Relaxed structures from a DFT study of interstitial H in amorphous In-Ga-Zn oxide (In:Ga:Zn = 2:1:3)

They can include metastable forms and reference structures, such as a clean host or a free molecule. Learned potentials proposed many of the starting structures, and made any amorphous part.

A periodic cell (Ga12HIn24O90Zn36, charge +1), relaxed in r2SCAN:
163
Lattice="12.6329 0 0 0 12.6329 0 0 0 12.6329" pbc="T T T"
In 5.455 2.87 0.039
Zn 8.527 9.421 0.038
Ga 8.833 4.403 0.077
In 6.46 11.984 0.101
Zn 10.999 7.055 0.371
In 1.817 8.417 0.405
Zn 11.476 9.865 0.371
Ga 0.677 5.098 0.514
Zn 4.194 5.699 0.48
O 8.52 11.29 0.531
Zn 1.397 1.812 0.637
O 3.432 2.123 0.571
Zn 10.84 0.542 0.728
O 1.6 10.79 0.684
O 12.058 1.981 0.835
O 2.237 6.144 0.826
O 5.45 7.073 0.924
O 5.665 10.233 1.066
O 12.471 8.346 1.175
Zn 3.594 10.809 1.27
O 6.297 1.02 1.387
O 11.223 11.427 1.555
O 5.082 4.201 1.718
O 9.283 3.906 1.81
O 8.133 8.746 1.913
In 8.011 2.192 1.953
In 8.314 6.706 2
O 2.967 8.984 2.075
Zn 0.534 11.703 2.131
O 0.164 4.543 2.199
O 10.419 6.427 2.199
Ga 9.278 11.543 2.207
O 9.509 0.81 2.275
O 1.406 0.847 2.44
Zn 3.742 2.822 2.408
Zn 4.552 7.966 2.376
Ga 6.757 9.782 2.51
Zn 2.149 5.704 2.819
Zn 11.859 7.626 2.898
O 7.422 11.43 3.013
O 3.963 11.599 3.039
Zn 0.663 2.68 3.085
Zn 5.702 0.123 3.164
Ga 5.474 5.216 3.238
In 10.9 4.483 3.262
O 7.211 5.783 3.424
O 4.05 6.377 3.373
O 2.551 3.939 3.49
O 1.071 7.149 3.632
Zn 1.708 9.03 3.581
O 4.514 1.611 3.701
O 5.6 9.009 3.744
O 0.897 10.764 3.807
O 7.388 2.397 3.968
O 11.552 2.506 3.956
O 9.932 11.362 3.978
In 2.762 0.456 4.065
In 10.378 0.882 4.307
O 11.218 8.617 4.33
H 7.862 1.736 4.564
In 4.266 10.399 4.761
In 11.741 10.562 4.821
O 1.628 2.079 4.881
O 5.54 4.415 4.919
O 9.608 4.507 4.922
In 7.656 4.334 5.141
O 12.104 5.203 5.078
In 7.967 11.384 5.102
Zn 3.751 7.037 5.16
O 5.947 12.067 5.166
Zn 5.555 2.335 5.256
Ga 0.758 6.402 5.312
O 2.842 8.804 5.257
Ga 2.58 3.704 5.405
O 8.037 9.34 5.399
O 8.697 0.668 5.508
Zn 9.716 8.507 5.455
Zn 6.405 8.476 5.59
O 11.8 12.628 5.717
O 2.477 5.654 5.794
O 3.248 11.974 5.856
In 0.193 1.748 6.233
O 3.951 2.757 6.202
O 5.253 7.159 6.358
O 5.167 9.836 6.623
O 7.051 2.632 6.668
In 10.688 5.006 6.65
Zn 5.411 5.259 6.736
O 0.545 7.56 6.697
O 10.844 10.064 6.667
O 10.031 7.088 6.808
O 7.398 5.475 7.021
Ga 2.014 8.651 6.956
O 11.583 3.069 7.059
Zn 1.862 11.833 7.189
In 5.179 11.871 7.164
Zn 8.134 0.978 7.39
O 1.785 3.748 7.353
Zn 11.507 8.34 7.408
Zn 11.017 11.838 7.437
O 1.246 10.152 7.559
O 1.535 0.962 7.731
Zn 8.383 7.05 7.825
Zn 2.639 5.539 7.902
In 3.311 2.295 8.059
O 7.044 12.07 8.113
O 3.037 7.714 8.187
In 5.07 8.356 8.223
O 9.519 4.017 8.314
O 4.471 4.595 8.332
O 9.839 0.505 8.362
In 7.45 3.818 8.378
Zn 10.483 2.294 8.477
Zn 0.245 3.856 8.471
O 4.651 0.673 8.585
O 7.149 8.34 8.599
O 11.826 5.448 8.802
O 12.212 11.963 9.028
O 11.902 8.497 9.297
O 7.609 1.978 9.411
Zn 0.398 10.127 9.377
O 5.01 10.199 9.388
In 7.273 10.317 9.546
Ga 6.25 0.693 9.639
Zn 0.74 0.925 9.557
O 12.128 2.467 9.674
O 9.251 6.896 9.732
Zn 10.128 5.171 9.795
O 2.076 5.661 9.813
O 9.342 10.326 9.811
O 2.612 2.342 9.975
Ga 5.057 5.186 9.979
O 6.894 4.973 10.072
In 0.185 6.716 10.121
O 5.019 7.034 10.095
Zn 10.172 8.631 10.199
O 2.084 10.949 10.249
Zn 3.058 7.501 10.309
In 10.45 12 10.251
In 7.386 6.964 10.683
Ga 3.795 10.45 10.742
O 6.997 12.037 10.772
Zn 2.452 4.049 10.853
Zn 8.618 2.082 11.03
O 1.359 8.114 11.05
O 5.378 1.599 11.07
In 3.421 0.968 11.345
O 9.89 3.863 11.283
O 7.131 8.909 11.4
O 11.959 10.901 11.435
O 10.154 1.005 11.534
O 1.286 0.648 11.564
In 11.719 2.829 11.648
O 4.336 4.492 11.55
Ga 1.046 11.463 11.71
O 3.698 8.921 11.794
O 12.058 5.83 11.973
O 1.09 3.611 12.149
O 4.194 11.756 12.06
O 10.187 8.585 12.185
Zn 5.497 8.628 12.414
O 7.602 2.971 12.559
O 8.265 6.125 12.598

A periodic cell (Ga12HIn24O90Zn36, charge +1), relaxed in HSE06:
163
Lattice="12.6329 0 0 0 12.6329 0 0 0 12.6329" pbc="T T T"
In 5.454 2.874 0.03
Zn 8.519 9.411 0.045
Ga 8.837 4.391 0.088
In 6.461 11.982 0.1
Zn 11.02 7.072 0.381
In 1.813 8.409 0.411
Zn 11.482 9.877 0.372
Ga 0.673 5.086 0.522
Zn 4.191 5.692 0.482
O 8.503 11.281 0.54
Zn 1.394 1.804 0.622
O 3.439 2.137 0.562
Zn 10.822 0.54 0.71
O 1.593 10.796 0.686
O 12.059 1.959 0.794
O 2.231 6.127 0.841
O 5.425 7.08 0.926
O 5.663 10.242 1.059
O 12.476 8.355 1.187
Zn 3.587 10.804 1.269
O 6.306 1.011 1.381
O 11.212 11.435 1.557
O 5.085 4.197 1.718
O 9.286 3.883 1.81
O 8.105 8.728 1.912
In 8.006 2.188 1.954
In 8.326 6.705 2.004
O 2.952 8.978 2.07
Zn 0.535 11.705 2.139
O 0.144 4.525 2.194
O 10.415 6.414 2.194
Ga 9.275 11.553 2.201
O 9.499 0.814 2.269
O 1.412 0.863 2.448
Zn 3.744 2.835 2.408
Zn 4.54 7.967 2.386
Ga 6.749 9.785 2.501
Zn 2.155 5.703 2.831
Zn 11.851 7.614 2.911
O 7.421 11.423 3.009
O 3.949 11.605 3.044
Zn 0.656 2.68 3.111
Zn 5.69 0.123 3.155
Ga 5.487 5.219 3.231
In 10.89 4.47 3.256
O 7.224 5.768 3.403
O 4.061 6.371 3.383
O 2.536 3.929 3.504
O 1.064 7.142 3.644
Zn 1.703 9.027 3.586
O 4.514 1.618 3.7
O 5.59 9.032 3.742
O 0.861 10.746 3.808
O 11.529 2.498 3.947
O 7.396 2.398 3.963
O 9.927 11.377 3.97
In 2.771 0.479 4.06
In 10.367 0.881 4.304
O 11.171 8.628 4.305
H 7.852 1.736 4.561
In 4.259 10.414 4.762
In 11.712 10.553 4.805
O 1.621 2.074 4.903
O 5.559 4.426 4.916
O 9.604 4.511 4.914
In 7.662 4.33 5.14
O 12.088 5.22 5.081
In 7.964 11.387 5.078
Zn 3.754 7.037 5.17
O 5.948 12.056 5.163
Zn 5.551 2.361 5.257
Ga 0.76 6.395 5.321
O 2.849 8.812 5.254
Ga 2.575 3.701 5.42
O 8.037 9.364 5.415
O 8.688 0.658 5.495
Zn 9.709 8.508 5.482
Zn 6.391 8.523 5.596
O 11.788 0.002 5.707
O 2.474 5.651 5.797
O 3.25 11.993 5.834
In 0.185 1.732 6.242
O 3.948 2.761 6.212
O 5.26 7.181 6.364
In 10.677 5.001 6.635
O 5.136 9.856 6.63
O 7.069 2.648 6.663
Zn 5.441 5.285 6.736
O 0.559 7.569 6.688
O 10.866 10.052 6.661
O 10.036 7.08 6.822
O 11.597 3.076 7.048
O 7.418 5.469 7.019
Ga 2.028 8.65 6.954
Zn 1.878 11.827 7.165
In 5.2 11.879 7.151
Zn 8.137 0.969 7.384
O 1.796 3.744 7.359
Zn 11.521 8.324 7.419
Zn 11.019 11.833 7.426
O 1.275 10.15 7.564
O 1.525 0.951 7.73
Zn 8.382 7.049 7.844
Zn 2.661 5.53 7.912
In 3.296 2.269 8.049
O 7.04 12.074 8.124
O 3.054 7.726 8.187
In 5.077 8.367 8.232
O 9.845 0.511 8.35
O 9.531 4.019 8.306
O 4.489 4.625 8.325
In 7.469 3.816 8.371
Zn 10.502 2.296 8.47
Zn 0.243 3.862 8.464
O 4.659 0.671 8.56
O 7.149 8.372 8.574
O 11.838 5.45 8.827
O 12.2 11.953 9.026
O 11.911 8.486 9.313
O 7.599 1.983 9.41
Zn 0.405 10.125 9.365
O 5.015 10.187 9.407
Ga 6.247 0.689 9.635
Zn 0.734 0.909 9.557
In 7.271 10.313 9.553
O 12.136 2.461 9.674
O 9.241 6.898 9.746
Zn 10.132 5.173 9.792
O 2.08 5.658 9.815
O 9.334 10.336 9.82
O 2.647 2.339 9.971
O 6.904 4.982 10.049
Ga 5.07 5.197 9.972
In 0.197 6.708 10.139
O 5.034 7.038 10.1
Zn 10.175 8.64 10.21
In 10.451 11.998 10.24
Zn 3.065 7.503 10.305
O 2.079 10.929 10.256
In 7.398 6.945 10.711
Ga 3.793 10.452 10.747
O 6.97 12.024 10.773
Zn 2.464 4.042 10.854
Zn 8.604 2.083 11.034
O 5.384 1.592 11.075
O 1.368 8.087 11.072
O 9.898 3.863 11.295
In 3.432 0.976 11.354
O 7.135 8.883 11.399
O 11.958 10.929 11.444
O 1.313 0.639 11.549
O 10.138 0.994 11.51
O 4.356 4.495 11.542
In 11.718 2.826 11.635
Ga 1.052 11.461 11.71
O 3.692 8.928 11.796
O 12.07 5.842 11.985
O 1.08 3.615 12.138
O 4.184 11.763 12.054
O 10.189 8.593 12.195
Zn 5.491 8.626 12.408
O 7.595 2.972 12.569
O 8.252 6.104 12.615

A periodic cell (Ga12In24O90Zn36), relaxed in r2SCAN:
162
Lattice="12.6329 0 0 0 12.6329 0 0 0 12.6329" pbc="T T T"
In 5.466 2.869 0.012
Zn 8.514 9.414 0.025
Ga 8.854 4.417 0.076
In 6.435 12.001 0.09
Zn 11.452 9.891 0.331
Zn 4.194 5.699 0.447
Zn 10.988 7.071 0.356
In 1.803 8.425 0.384
O 3.423 2.124 0.504
Ga 0.671 5.087 0.529
O 8.484 11.284 0.517
Zn 1.438 1.784 0.573
O 1.585 10.789 0.629
Zn 10.806 0.588 0.754
O 2.222 6.146 0.82
O 12.081 1.998 0.872
O 5.426 7.102 0.85
O 5.635 10.246 1.03
O 12.453 8.381 1.153
Zn 3.567 10.833 1.242
O 6.268 1.048 1.323
O 11.196 11.448 1.514
O 5.089 4.231 1.653
O 9.326 3.942 1.8
O 8.097 8.746 1.891
In 7.946 2.28 2.01
In 8.291 6.699 2.005
O 2.949 8.997 2.048
Zn 0.505 11.659 2.091
O 0.157 4.481 2.206
O 10.413 6.474 2.192
Ga 9.235 11.576 2.177
O 9.45 0.845 2.252
Zn 3.723 2.843 2.327
Zn 4.564 8 2.318
O 1.373 0.795 2.372
Ga 6.734 9.805 2.477
Zn 2.193 5.751 2.813
Zn 0.369 2.499 2.859
Zn 11.842 7.69 2.883
O 7.363 11.462 2.997
O 3.935 11.624 3.001
Zn 5.7 0.159 3.122
Ga 5.426 5.178 3.245
In 10.889 4.551 3.284
O 7.166 5.774 3.396
O 4.093 6.452 3.35
O 2.809 4.078 3.474
O 4.487 1.619 3.603
O 1.05 7.151 3.605
Zn 1.694 9.034 3.563
O 5.575 9.051 3.716
O 0.849 10.746 3.772
O 7.327 2.463 3.928
O 9.864 11.371 3.925
In 2.742 0.52 4.018
O 11.42 2.497 4.002
In 10.154 0.923 4.345
O 11.202 8.653 4.328
O 1.562 2.206 4.683
In 4.237 10.442 4.727
In 11.683 10.625 4.787
O 5.507 4.428 4.942
O 9.583 4.676 4.911
Zn 5.627 2.295 5.147
In 7.656 4.229 5.079
O 12.107 5.205 5.087
Zn 3.756 7.062 5.137
In 7.901 11.361 5.103
O 2.835 8.825 5.226
O 5.906 12.106 5.165
Ga 2.646 3.714 5.311
Ga 0.764 6.407 5.296
Zn 9.7 8.524 5.449
O 8.007 9.316 5.355
Zn 6.371 8.474 5.539
O 11.774 0.041 5.647
O 8.881 0.363 5.838
O 2.488 5.684 5.767
O 3.188 12.008 5.797
In 0.118 1.855 6.038
O 3.94 2.627 6.093
O 5.241 7.186 6.356
O 5.137 9.866 6.594
O 10.808 10.12 6.648
O 7.068 2.62 6.686
In 10.667 5.058 6.657
Zn 5.451 5.29 6.711
O 0.537 7.582 6.669
O 10.035 7.137 6.823
Ga 2.006 8.678 6.922
O 11.562 3.108 7.042
O 7.419 5.479 6.993
Zn 1.732 11.889 7.067
In 5.125 11.894 7.155
O 1.802 3.772 7.286
Zn 11.513 8.411 7.372
Zn 10.9 11.95 7.357
Zn 8.089 1.005 7.466
O 1.223 10.182 7.494
O 1.449 1.029 7.594
Zn 8.363 7.06 7.803
Zn 2.646 5.549 7.855
In 3.273 2.287 7.97
O 6.975 12.092 8.146
O 3.023 7.755 8.167
In 5.063 8.382 8.2
O 9.512 4.046 8.32
O 4.473 4.605 8.283
In 7.445 3.838 8.362
Zn 0.265 3.865 8.417
O 9.821 0.561 8.47
Zn 10.488 2.337 8.479
O 4.58 0.662 8.6
O 7.143 8.364 8.58
O 11.827 5.452 8.786
O 12.19 11.99 8.958
O 11.902 8.519 9.272
Zn 0.367 10.174 9.301
O 7.584 2.002 9.428
O 4.999 10.21 9.373
Zn 0.704 0.952 9.45
In 7.26 10.336 9.543
Ga 6.223 0.701 9.626
O 12.134 2.509 9.661
O 9.245 6.91 9.722
Zn 10.131 5.188 9.796
O 2.065 5.665 9.764
O 9.328 10.353 9.813
O 2.562 2.355 9.893
Ga 5.037 5.195 9.941
O 6.876 4.991 10.056
In 0.175 6.723 10.099
O 5.001 7.045 10.06
Zn 10.164 8.653 10.165
O 2.059 10.956 10.197
In 10.459 12.027 10.234
Zn 3.045 7.513 10.273
In 7.382 6.967 10.678
Ga 3.768 10.47 10.706
Zn 2.431 4.053 10.809
O 6.976 12.057 10.772
O 5.35 1.648 11.013
Zn 8.62 2.09 11.033
O 1.351 8.097 11.039
In 3.406 0.987 11.246
O 9.909 3.876 11.279
O 7.125 8.919 11.374
O 11.948 10.913 11.39
O 1.262 0.664 11.505
O 10.182 1.039 11.548
O 4.309 4.497 11.505
In 11.727 2.825 11.644
Ga 1.034 11.478 11.66
O 3.672 8.944 11.756
O 12.064 5.84 11.982
O 4.16 11.785 12.012
O 1.084 3.615 12.132
O 10.178 8.598 12.156
Zn 5.473 8.655 12.356
O 7.616 2.995 12.558
O 8.28 6.141 12.588

A periodic cell (Ga12HIn24O90Zn36, charge -1), relaxed in r2SCAN:
163
Lattice="12.6329 0 0 0 12.6329 0 0 0 12.6329" pbc="T T T"
Ga 8.915 4.406 0.053
Zn 8.522 9.37 0.123
In 6.485 11.997 0.118
Zn 11.009 7.073 0.387
In 1.844 8.441 0.416
O 3.459 2.116 0.486
Zn 4.2 5.677 0.453
Zn 11.409 9.889 0.492
Zn 1.488 1.806 0.575
Ga 0.71 5.093 0.573
O 8.438 11.246 0.592
O 1.689 10.781 0.664
Zn 10.9 0.704 0.765
O 5.418 7.082 0.831
O 12.158 2.119 0.907
O 2.257 6.137 0.875
O 5.607 10.282 1.076
O 12.493 8.357 1.196
O 6.266 1.093 1.294
Zn 3.618 10.834 1.294
O 11.492 11.657 1.491
O 5.104 4.199 1.633
O 9.425 3.879 1.747
In 8.011 2.205 1.866
O 7.831 8.611 1.864
H 10.043 9.752 1.933
In 8.249 6.629 2.033
O 9.457 0.739 2.089
O 2.982 8.968 2.107
Ga 9.588 11.361 2.104
O 10.392 6.47 2.224
Zn 0.696 11.715 2.164
Zn 3.764 2.788 2.307
O 0.214 4.491 2.269
Zn 4.608 7.954 2.335
O 1.514 0.872 2.421
Ga 6.699 9.851 2.55
Zn 0.368 2.479 2.871
Zn 2.221 5.706 2.866
Zn 11.787 7.734 2.916
Zn 5.726 0.142 3.134
O 7.231 11.489 3.148
O 3.94 11.67 3.07
In 10.922 4.558 3.292
Ga 5.378 5.046 3.295
O 7.17 5.549 3.35
O 4.151 6.42 3.39
O 2.967 4.064 3.518
Zn 1.625 8.955 3.542
O 4.637 1.664 3.623
O 1.022 7.093 3.617
O 5.495 9.075 3.754
O 0.871 10.681 3.793
O 7.899 2.257 3.928
O 9.905 11.556 3.956
In 2.85 0.658 4.13
O 11.414 2.383 4.055
In 9.76 1.149 4.202
O 11.218 8.674 4.399
O 1.532 2.284 4.711
In 4.024 10.377 4.717
In 11.664 10.677 4.789
O 9.609 4.662 4.906
O 5.58 4.263 4.974
In 7.702 4.105 5.053
O 12.129 5.167 5.116
Zn 3.786 7.056 5.158
In 7.925 11.485 5.164
Ga 0.772 6.388 5.324
O 2.766 8.748 5.252
O 8.008 9.422 5.327
Zn 5.667 2.011 5.401
Ga 2.667 3.713 5.362
O 6.052 12.566 5.403
Zn 6.372 8.573 5.531
Zn 9.697 8.615 5.534
O 2.512 5.677 5.758
O 3.148 12.008 5.817
O 12.23 12.412 5.925
O 9.168 0.294 6.025
In 12.628 1.817 5.95
O 3.897 2.498 6.096
O 5.299 7.209 6.34
O 5.116 9.92 6.51
O 7.171 2.579 6.673
In 10.665 5.062 6.668
Zn 5.533 5.306 6.664
O 0.538 7.53 6.725
O 10.774 10.096 6.678
O 10.042 7.14 6.837
Zn 1.415 11.912 6.852
O 7.477 5.457 6.98
Ga 1.988 8.65 6.974
O 11.576 3.11 7.054
In 5.089 11.888 7.189
O 1.881 3.818 7.329
Zn 11.525 8.409 7.406
Zn 10.863 11.935 7.397
Zn 8.15 0.952 7.544
O 1.405 1.058 7.607
O 1.289 10.175 7.553
Zn 8.364 7.064 7.816
Zn 2.721 5.562 7.882
In 3.199 2.193 7.977
O 4.557 4.643 8.247
O 3.068 7.73 8.17
In 5.091 8.398 8.188
O 6.978 12.073 8.179
O 9.539 4.042 8.329
Zn 0.303 3.846 8.393
In 7.473 3.835 8.357
Zn 10.533 2.338 8.517
O 7.166 8.432 8.507
O 4.577 0.646 8.639
O 9.866 0.567 8.596
O 11.867 5.437 8.815
O 12.201 11.94 9.028
O 11.937 8.495 9.305
Zn 0.421 10.154 9.333
O 7.595 1.998 9.414
O 4.998 10.217 9.35
Zn 0.692 0.906 9.45
Ga 6.233 0.691 9.643
In 7.295 10.341 9.566
O 12.188 2.519 9.67
O 9.236 6.921 9.723
Zn 10.15 5.216 9.781
O 2.127 5.682 9.792
O 9.364 10.349 9.817
O 2.578 2.349 9.924
Ga 5.088 5.205 9.92
O 5.067 7.055 10.047
O 6.923 4.986 10.06
In 0.217 6.705 10.131
Zn 10.199 8.656 10.205
Zn 3.103 7.506 10.309
O 2.063 10.938 10.271
In 10.507 11.992 10.32
In 7.404 6.955 10.737
Ga 3.788 10.467 10.718
Zn 2.484 4.055 10.805
O 7.013 12.07 10.792
O 5.354 1.672 10.985
Zn 8.69 2.076 10.983
O 1.397 8.066 11.081
In 3.421 0.959 11.237
O 9.957 3.887 11.248
O 7.149 8.921 11.384
O 1.261 0.646 11.546
O 4.356 4.51 11.487
O 11.954 10.831 11.477
O 10.256 1.075 11.556
In 11.797 2.885 11.641
Ga 1.022 11.458 11.727
O 3.721 8.935 11.763
O 12.087 5.823 12.029
O 4.219 11.792 11.991
O 1.149 3.654 12.143
O 10.171 8.559 12.17
Zn 5.517 8.68 12.409
O 7.658 3.001 12.497
In 5.494 2.879 12.609
O 8.29 6.11 12.605

A periodic cell (Ga12HIn24O90Zn36, charge -1), relaxed in HSE06:
163
Lattice="12.6329 0 0 0 12.6329 0 0 0 12.6329" pbc="T T T"
O 8.292 6.088 0.007
Ga 8.931 4.392 0.083
Zn 8.514 9.381 0.12
In 6.479 12.002 0.116
Zn 11.034 7.091 0.397
In 1.834 8.44 0.415
O 3.463 2.139 0.491
Zn 4.194 5.671 0.458
Zn 11.418 9.894 0.475
Zn 1.487 1.802 0.558
Ga 0.703 5.08 0.581
O 8.417 11.25 0.606
Zn 10.888 0.703 0.744
O 1.68 10.781 0.658
O 5.392 7.09 0.83
O 12.161 2.104 0.869
O 2.248 6.117 0.888
O 5.604 10.29 1.061
O 12.496 8.368 1.208
O 6.268 1.091 1.292
Zn 3.611 10.822 1.282
O 11.478 11.656 1.475
O 5.114 4.199 1.647
O 9.441 3.849 1.76
In 8.013 2.19 1.867
O 7.812 8.617 1.86
H 10.022 9.745 1.937
In 8.282 6.664 2.044
O 9.458 0.74 2.081
O 2.964 8.955 2.094
Ga 9.596 11.36 2.095
O 10.396 6.464 2.227
Zn 0.679 11.711 2.158
Zn 3.772 2.814 2.33
O 0.169 4.466 2.256
Zn 4.595 7.955 2.344
O 1.499 0.877 2.416
Ga 6.686 9.863 2.539
Zn 0.362 2.477 2.877
Zn 2.237 5.721 2.873
Zn 11.785 7.729 2.931
Zn 5.702 0.147 3.124
O 3.925 11.657 3.067
O 7.203 11.493 3.154
In 10.911 4.55 3.294
Ga 5.442 5.08 3.277
O 7.219 5.567 3.338
O 4.169 6.404 3.397
O 2.883 4.045 3.522
Zn 1.626 8.96 3.547
O 4.606 1.654 3.638
O 1.022 7.093 3.63
O 5.486 9.09 3.747
O 0.835 10.674 3.785
O 7.912 2.253 3.916
O 9.908 11.566 3.943
In 2.829 0.636 4.104
O 11.415 2.363 4.066
In 9.761 1.142 4.187
O 11.189 8.685 4.392
In 4.028 10.389 4.724
O 1.543 2.239 4.75
In 11.644 10.672 4.787
O 5.613 4.275 4.944
O 9.608 4.63 4.908
In 7.711 4.077 5.057
O 12.103 5.195 5.117
In 7.916 11.493 5.143
Zn 3.786 7.053 5.165
O 2.775 8.757 5.247
Ga 0.774 6.382 5.331
O 8.006 9.445 5.318
Zn 5.654 2.005 5.416
Ga 2.657 3.702 5.37
O 6.051 12.569 5.42
Zn 6.365 8.605 5.536
Zn 9.688 8.623 5.558
O 2.507 5.673 5.761
O 3.139 12.017 5.793
O 12.224 12.407 5.921
O 9.148 0.292 5.994
In 12.619 1.803 5.954
O 3.924 2.561 6.134
O 5.304 7.22 6.337
O 5.097 9.938 6.51
Zn 5.554 5.313 6.649
O 7.182 2.59 6.674
In 10.649 5.058 6.657
O 0.554 7.535 6.718
O 10.787 10.082 6.678
O 10.036 7.129 6.849
Zn 1.418 11.905 6.831
O 11.585 3.115 7.043
O 7.488 5.446 6.993
Ga 2 8.653 6.971
In 5.109 11.887 7.197
O 1.88 3.811 7.332
Zn 11.535 8.385 7.412
Zn 10.874 11.921 7.394
Zn 8.152 0.941 7.532
O 1.295 10.172 7.546
O 1.401 1.044 7.617
Zn 8.352 7.065 7.84
Zn 2.741 5.545 7.887
In 3.18 2.169 7.97
O 4.578 4.686 8.247
O 3.085 7.751 8.169
In 5.101 8.401 8.19
O 6.98 12.077 8.193
O 9.55 4.043 8.327
In 7.489 3.832 8.359
Zn 0.297 3.851 8.389
O 7.168 8.496 8.43
Zn 10.55 2.337 8.51
O 9.873 0.569 8.572
O 4.589 0.65 8.623
O 11.875 5.439 8.845
O 12.189 11.933 9.028
O 11.938 8.481 9.317
Zn 0.418 10.151 9.319
O 7.592 2.001 9.418
O 4.998 10.212 9.351
Zn 0.69 0.891 9.454
Ga 6.235 0.687 9.645
In 7.293 10.335 9.56
O 12.195 2.511 9.672
O 9.215 6.922 9.74
Zn 10.15 5.219 9.781
O 2.135 5.687 9.79
O 9.354 10.361 9.838
O 2.622 2.355 9.924
Ga 5.104 5.223 9.918
O 6.933 4.986 10.059
In 0.23 6.697 10.146
O 5.092 7.066 10.051
Zn 10.197 8.664 10.212
Zn 3.111 7.515 10.298
O 2.056 10.915 10.267
In 10.504 11.996 10.305
Ga 3.785 10.475 10.709
Zn 2.499 4.058 10.808
In 7.426 6.914 10.803
O 6.98 12.045 10.794
O 5.373 1.658 11.01
Zn 8.677 2.09 10.995
O 1.405 8.042 11.1
In 3.436 0.978 11.252
O 9.965 3.892 11.268
O 7.155 8.886 11.374
O 1.289 0.637 11.528
O 10.243 1.068 11.532
O 4.378 4.517 11.485
O 11.956 10.855 11.471
In 11.797 2.884 11.629
Ga 1.03 11.455 11.716
O 3.715 8.947 11.753
O 12.098 5.836 12.039
O 4.2 11.8 11.98
O 1.139 3.66 12.13
O 10.168 8.562 12.178
Zn 5.51 8.677 12.393
O 7.656 3.005 12.52
In 5.494 2.884 12.615

A periodic cell (Ga12HIn24O90Zn36, charge +1), relaxed in r2SCAN:
163
Lattice="12.6329 0 0 0 12.6329 0 0 0 12.6329" pbc="T T T"
Ga 8.849 4.402 0.045
Zn 8.53 9.457 0.035
In 5.473 2.879 0.082
In 6.481 11.979 0.061
Zn 4.176 5.719 0.421
Zn 11.033 7.066 0.369
In 1.812 8.43 0.375
O 3.418 2.129 0.533
Ga 0.677 5.066 0.518
Zn 11.424 9.879 0.48
Zn 1.417 1.787 0.631
O 8.498 11.328 0.563
O 1.632 10.806 0.68
O 2.213 6.15 0.798
Zn 10.792 0.575 0.852
O 12.062 1.989 0.913
O 5.436 7.085 0.878
O 5.662 10.25 1.052
O 12.482 8.364 1.179
O 6.281 1.035 1.298
Zn 3.598 10.811 1.267
O 5.05 4.255 1.66
O 11.146 11.431 1.668
O 9.308 3.95 1.777
In 8.304 6.735 1.94
O 8.106 8.777 1.892
In 7.953 2.275 1.993
O 2.939 8.989 2.055
Zn 0.516 11.653 2.13
O 0.152 4.477 2.196
O 10.412 6.46 2.184
O 9.439 0.869 2.342
Zn 3.661 2.879 2.338
Zn 4.562 8.019 2.322
Ga 9.181 11.613 2.296
O 1.365 0.791 2.405
Ga 6.749 9.816 2.525
Zn 2.157 5.771 2.8
Zn 0.374 2.501 2.914
Zn 11.829 7.67 2.91
O 3.93 11.612 3.013
Zn 5.688 0.125 3.119
O 7.362 11.468 3.071
Ga 5.402 5.256 3.195
In 10.888 4.535 3.264
O 4.035 6.475 3.333
O 7.136 5.889 3.359
O 4.458 1.603 3.538
O 2.739 4.09 3.482
O 1.019 7.16 3.62
Zn 1.677 9.037 3.568
O 5.571 9.04 3.726
O 7.242 2.632 3.85
O 0.831 10.747 3.818
In 2.74 0.499 4.039
O 11.415 2.498 4.03
O 9.778 11.49 4.105
O 11.084 8.73 4.232
In 10.105 0.997 4.486
O 1.565 2.192 4.706
In 4.218 10.424 4.733
In 11.63 10.653 4.777
O 5.469 4.526 4.904
O 9.595 4.627 4.909
Zn 5.532 2.436 4.965
In 7.627 4.426 4.95
O 12.114 5.2 5.076
Zn 3.768 7.046 5.141
O 2.823 8.798 5.223
O 5.853 12.062 5.161
Ga 2.611 3.733 5.323
Ga 0.769 6.399 5.306
In 7.86 11.412 5.294
O 8.005 9.337 5.381
Zn 6.375 8.476 5.542
Zn 9.681 8.508 5.454
O 11.727 0.049 5.748
O 2.484 5.681 5.785
O 3.188 11.992 5.806
O 8.619 0.688 5.9
In 0.165 1.812 6.09
O 3.944 2.668 6.067
H 7.626 1.99 6.221
O 5.261 7.16 6.355
O 7.003 2.713 6.514
In 10.695 5.024 6.643
O 5.08 9.795 6.596
Zn 5.437 5.272 6.729
O 0.537 7.581 6.671
O 10.896 10.087 6.685
O 10.043 7.108 6.807
Ga 2.034 8.636 6.928
O 7.424 5.435 6.979
O 11.607 3.095 7.052
Zn 1.815 11.836 7.132
In 5.202 11.793 7.174
O 1.827 3.754 7.312
Zn 11.517 8.364 7.409
Zn 11.253 11.801 7.512
O 1.505 0.988 7.62
O 1.341 10.135 7.608
Zn 8.38 0.45 7.841
Zn 8.388 7.012 7.803
O 7.237 11.563 7.773
Zn 2.662 5.537 7.877
In 3.328 2.284 7.955
O 3.041 7.676 8.171
In 5.072 8.334 8.204
In 7.511 3.779 8.31
O 9.552 3.992 8.32
O 4.494 4.528 8.29
Zn 0.294 3.864 8.442
O 4.809 0.7 8.485
Zn 10.571 2.317 8.498
O 10.107 0.469 8.574
O 7.146 8.26 8.622
O 11.844 5.441 8.782
O 12.364 11.883 9.131
O 7.678 1.864 9.307
O 11.914 8.486 9.308
Zn 0.534 10.021 9.418
O 5.031 10.202 9.351
Zn 0.795 0.943 9.495
In 7.308 10.255 9.524
Ga 6.172 0.825 9.74
O 12.196 2.486 9.684
O 9.268 6.882 9.731
Zn 10.159 5.168 9.797
O 2.084 5.626 9.799
O 2.616 2.275 9.887
Ga 5.075 5.12 9.947
O 9.366 10.335 9.904
O 6.915 4.91 10.006
In 0.206 6.698 10.112
O 5.035 6.976 10.068
Zn 10.189 8.614 10.226
Zn 3.087 7.468 10.297
O 2.133 10.971 10.279
In 10.577 11.944 10.367
In 7.375 6.946 10.64
Ga 3.84 10.451 10.729
O 6.961 12.075 10.667
Zn 2.453 3.99 10.814
O 5.3 1.764 11.016
Zn 8.67 2.069 11.017
O 1.384 8.134 10.999
In 3.395 0.975 11.348
O 9.921 3.835 11.262
O 7.149 8.917 11.377
O 4.319 4.478 11.518
O 1.268 0.666 11.571
O 10.202 1.003 11.599
O 11.979 10.891 11.565
In 11.736 2.77 11.664
Ga 1.063 11.478 11.714
O 3.725 8.919 11.764
O 12.08 5.836 11.972
O 4.256 11.794 12.005
O 1.093 3.584 12.138
O 10.185 8.594 12.215
Zn 5.524 8.643 12.399
O 7.624 2.965 12.51
O 8.245 6.115 12.549
